Relaxed structures from a DFT study of SiH3(NMe2) adsorbed on Si(111), with one Cl on each top Si atom

They can include metastable forms and reference structures, such as a clean host or a free molecule. Learned potentials proposed many of the starting structures, and made any amorphous part.

A slab (C2Cl9H18NSi55), relaxed in r2SCAN+rVV10 with the first 27 atoms held:
85
Lattice="11.531 0 0 -5.7655 9.9862 0 0 0 32" pbc="T T F"
H 1.921 1.11 5
H 5.765 1.11 5
H 9.609 1.11 5
H 0 4.439 5
H 3.843 4.439 5
H 7.687 4.439 5
H -1.922 7.767 5
H 1.921 7.767 5
H 5.765 7.767 5
Si 1.922 1.11 6.495
Si 5.766 1.11 6.495
Si 9.609 1.11 6.495
Si 0 4.438 6.495
Si 3.844 4.438 6.495
Si 7.687 4.438 6.495
Si -1.922 7.767 6.495
Si 1.922 7.767 6.495
Si 5.766 7.767 6.495
Si 0 0 7.28
Si 3.844 0 7.28
Si 7.687 0 7.28
Si -1.922 3.329 7.28
Si 1.922 3.329 7.28
Si 5.766 3.329 7.28
Si -3.844 6.657 7.28
Si 0 6.657 7.28
Si 3.844 6.657 7.28
Si 0 0 9.629
Si 7.688 0 9.629
Si -1.921 3.329 9.629
Si 1.922 3.328 9.628
Si 5.766 3.329 9.628
Si -3.843 6.658 9.628
Si -0.001 6.657 9.628
Si 3.844 6.657 9.628
Si -1.921 9.985 9.628
Si 0.001 2.218 10.416
Si 3.845 2.217 10.412
Si 7.688 2.219 10.416
Si -1.921 5.547 10.417
Si 1.921 5.548 10.413
Si 5.768 5.548 10.413
Si -3.842 8.877 10.416
Si 0.001 8.875 10.417
Si 3.844 8.876 10.416
Si 0.001 2.218 12.772
Si 3.845 2.219 12.765
Si 7.688 2.219 12.772
Si -1.923 5.547 12.773
Si 1.923 5.546 12.767
Si 5.765 5.547 12.766
Si -3.842 8.878 12.773
Si 0.002 8.876 12.773
Si 3.845 8.876 12.772
Si 1.926 1.111 13.543
Si 5.766 1.11 13.541
Si 9.61 1.109 13.542
Si 0.002 4.438 13.539
Si 3.845 4.437 13.534
Si 7.686 4.438 13.543
Si -1.92 7.766 13.543
Si 1.924 7.763 13.54
Si 5.768 7.765 13.538
Cl 1.935 1.118 15.606
Cl 5.762 1.115 15.603
Cl 9.61 1.108 15.605
Cl 0.007 4.436 15.604
Cl 3.849 4.43 15.595
Cl 7.676 4.435 15.606
Cl -1.919 7.766 15.606
Cl 1.928 7.756 15.606
Cl 5.769 7.761 15.602
H 1.927 5.353 17.923
H 4.016 6.56 17.922
H 3.825 2.025 18.325
H 5.948 3.248 18.323
H 1.867 3.694 18.531
H 5.484 5.782 18.527
N 3.756 4.598 18.609
C 2.312 4.677 18.696
C 4.41 5.888 18.694
Si 4.598 3.138 18.931
H 1.969 5.051 19.671
H 4.26 6.373 19.669
H 4.784 2.817 20.379

A slab (C2Cl9H18NSi55), relaxed in r2SCAN+rVV10 with the first 27 atoms held:
85
Lattice="11.531 0 0 -5.7655 9.9862 0 0 0 32" pbc="T T F"
H 1.921 1.11 5
H 5.765 1.11 5
H 9.609 1.11 5
H 0 4.439 5
H 3.843 4.439 5
H 7.687 4.439 5
H -1.922 7.767 5
H 1.921 7.767 5
H 5.765 7.767 5
Si 1.922 1.11 6.495
Si 5.766 1.11 6.495
Si 9.609 1.11 6.495
Si 0 4.438 6.495
Si 3.844 4.438 6.495
Si 7.687 4.438 6.495
Si -1.922 7.767 6.495
Si 1.922 7.767 6.495
Si 5.766 7.767 6.495
Si 0 0 7.28
Si 3.844 0 7.28
Si 7.687 0 7.28
Si -1.922 3.329 7.28
Si 1.922 3.329 7.28
Si 5.766 3.329 7.28
Si -3.844 6.657 7.28
Si 0 6.657 7.28
Si 3.844 6.657 7.28
Si 0 -0.001 9.628
Si 3.844 0 9.629
Si 7.687 0 9.629
Si -1.922 3.329 9.628
Si 1.922 3.329 9.628
Si 5.766 3.329 9.629
Si -3.844 6.659 9.628
Si 0 6.658 9.628
Si 3.845 6.658 9.628
Si 0 2.218 10.413
Si 3.844 2.219 10.415
Si 7.688 2.219 10.416
Si -1.923 5.549 10.411
Si 1.924 5.549 10.412
Si 5.767 5.548 10.416
Si -3.843 8.877 10.416
Si 0.001 8.877 10.416
Si 3.844 8.876 10.417
Si -0.001 2.221 12.766
Si 3.844 2.22 12.771
Si 7.687 2.22 12.772
Si -1.921 5.549 12.764
Si 1.921 5.548 12.765
Si 5.768 5.548 12.772
Si -3.843 8.878 12.773
Si 0 8.876 12.771
Si 3.843 8.876 12.774
Si 1.92 1.113 13.54
Si 5.766 1.109 13.541
Si 9.611 1.111 13.539
Si 0 4.44 13.532
Si 3.844 4.44 13.537
Si 7.691 4.439 13.542
Si -1.921 7.766 13.54
Si 1.922 7.764 13.543
Si 5.766 7.768 13.542
Cl 1.918 1.119 15.606
Cl 5.767 1.108 15.604
Cl 9.613 1.115 15.604
Cl 3.844 4.442 15.601
Cl 7.702 4.442 15.605
Cl -0.006 4.451 15.594
Cl -1.918 7.759 15.602
Cl 1.914 7.756 15.606
Cl 5.768 7.768 15.605
H -0.11 2.357 17.93
H 1.944 3.62 17.917
H -2.135 5.617 18.322
H -0.048 6.9 18.317
H -1.595 3.095 18.542
H 1.957 5.29 18.496
N 0.096 4.331 18.601
C -0.518 3.023 18.701
C 1.543 4.297 18.681
Si -0.787 5.766 18.926
H -0.345 2.55 19.678
H 1.903 3.949 19.66
H -0.979 6.082 20.374

A slab (C2Cl9H18NSi55), relaxed in r2SCAN+rVV10 with the first 27 atoms held:
85
Lattice="11.531 0 0 -5.7655 9.9862 0 0 0 32" pbc="T T F"
H 1.921 1.11 5
H 5.765 1.11 5
H 9.609 1.11 5
H 0 4.439 5
H 3.843 4.439 5
H 7.687 4.439 5
H -1.922 7.767 5
H 1.921 7.767 5
H 5.765 7.767 5
Si 1.922 1.11 6.495
Si 5.766 1.11 6.495
Si 9.609 1.11 6.495
Si 0 4.438 6.495
Si 3.844 4.438 6.495
Si 7.687 4.438 6.495
Si -1.922 7.767 6.495
Si 1.922 7.767 6.495
Si 5.766 7.767 6.495
Si 0 0 7.28
Si 3.844 0 7.28
Si 7.687 0 7.28
Si -1.922 3.329 7.28
Si 1.922 3.329 7.28
Si 5.766 3.329 7.28
Si -3.844 6.657 7.28
Si 0 6.657 7.28
Si 3.844 6.657 7.28
Si 0 -0.001 9.628
Si 3.845 0 9.628
Si 7.689 0.001 9.628
Si -1.92 3.327 9.628
Si 1.923 3.328 9.629
Si 5.767 3.328 9.629
Si -3.842 6.657 9.628
Si 0.001 6.657 9.628
Si 3.845 6.657 9.629
Si 0.002 2.218 10.416
Si 3.845 2.219 10.416
Si 7.689 2.219 10.417
Si -1.92 5.546 10.413
Si 1.924 5.548 10.416
Si 5.768 5.547 10.416
Si -3.843 8.876 10.412
Si 0.003 8.877 10.412
Si 3.845 8.876 10.417
Si 0.003 2.217 12.772
Si 3.845 2.218 12.772
Si 7.689 2.219 12.773
Si -1.919 5.548 12.766
Si 1.925 5.548 12.771
Si 5.768 5.547 12.773
Si -3.841 8.875 12.765
Si 0.001 8.876 12.765
Si 3.845 8.875 12.773
Si 1.925 1.105 13.542
Si 5.768 1.107 13.541
Si 9.612 1.109 13.542
Si 0.003 4.437 13.536
Si 3.847 4.437 13.542
Si 7.693 4.439 13.541
Si -1.919 7.767 13.533
Si 1.921 7.767 13.542
Si 5.77 7.767 13.54
Cl 1.933 1.096 15.605
Cl 5.766 1.101 15.603
Cl 9.613 1.108 15.605
Cl 0.007 4.435 15.601
Cl 3.849 4.437 15.605
Cl 7.7 4.444 15.607
Cl -1.915 7.773 15.594
Cl 1.914 7.771 15.605
Cl 5.778 7.768 15.605
H -1.633 5.645 17.903
H -3.774 6.755 17.93
H 3.743 0.18 18.337
H 0.152 9.037 18.325
H -0.193 6.492 18.482
N -1.975 7.589 18.604
H -3.907 8.399 18.564
C -1.256 6.332 18.67
C -3.412 7.437 18.708
Si -1.2 9.084 18.935
H -1.363 5.836 19.646
H -3.723 7.032 19.681
H -1.027 9.404 20.385

A slab (C2Cl9H18NSi55), relaxed in r2SCAN+rVV10 with the first 27 atoms held:
85
Lattice="11.531 0 0 -5.7655 9.9862 0 0 0 32" pbc="T T F"
H 1.921 1.11 5
H 5.765 1.11 5
H 9.609 1.11 5
H 0 4.439 5
H 3.843 4.439 5
H 7.687 4.439 5
H -1.922 7.767 5
H 1.921 7.767 5
H 5.765 7.767 5
Si 1.922 1.11 6.495
Si 5.766 1.11 6.495
Si 9.609 1.11 6.495
Si 0 4.438 6.495
Si 3.844 4.438 6.495
Si 7.687 4.438 6.495
Si -1.922 7.767 6.495
Si 1.922 7.767 6.495
Si 5.766 7.767 6.495
Si 0 0 7.28
Si 3.844 0 7.28
Si 7.687 0 7.28
Si -1.922 3.329 7.28
Si 1.922 3.329 7.28
Si 5.766 3.329 7.28
Si -3.844 6.657 7.28
Si 0 6.657 7.28
Si 3.844 6.657 7.28
Si 3.844 -0.001 9.629
Si 7.687 0 9.629
Si -1.923 3.329 9.628
Si 1.922 3.328 9.628
Si 5.766 3.329 9.629
Si -3.843 6.658 9.629
Si 0 6.657 9.629
Si 3.845 6.657 9.629
Si -5.766 9.985 9.628
Si 0 2.218 10.411
Si 3.845 2.219 10.414
Si 7.687 2.219 10.416
Si -1.921 5.547 10.416
Si 1.923 5.547 10.413
Si 5.768 5.548 10.416
Si -3.843 8.876 10.416
Si 0.001 8.876 10.417
Si 3.844 8.875 10.416
Si -0.001 2.218 12.763
Si 3.843 2.218 12.768
Si 7.687 2.218 12.772
Si -1.921 5.547 12.772
Si 1.921 5.547 12.768
Si 5.768 5.548 12.772
Si -3.843 8.876 12.772
Si 0.001 8.876 12.774
Si 3.844 8.875 12.772
Si 1.921 1.111 13.538
Si 5.765 1.11 13.543
Si 9.611 1.109 13.54
Si 0.002 4.434 13.537
Si 3.845 4.437 13.533
Si 7.69 4.437 13.544
Si -1.921 7.766 13.543
Si 1.923 7.764 13.543
Si 5.767 7.767 13.544
Cl 1.912 1.133 15.598
Cl 5.758 1.112 15.607
Cl 9.616 1.111 15.601
Cl 0.019 4.412 15.596
Cl 3.849 4.438 15.598
Cl 7.696 4.434 15.606
Cl -1.921 7.766 15.606
Cl 1.923 7.756 15.606
Cl 5.769 7.774 15.606
H 3.438 2.775 18.007
H 2.2 4.934 18.007
H 0.073 0.867 18.319
H -1.146 2.993 18.314
H 2.613 1.325 18.591
N 1.435 3.061 18.569
H 0.532 4.955 18.587
C 2.715 2.402 18.742
C 1.512 4.499 18.741
Si -0.025 2.224 18.913
H 3.139 2.566 19.744
H 1.867 4.784 19.742
H -0.33 2.053 20.367
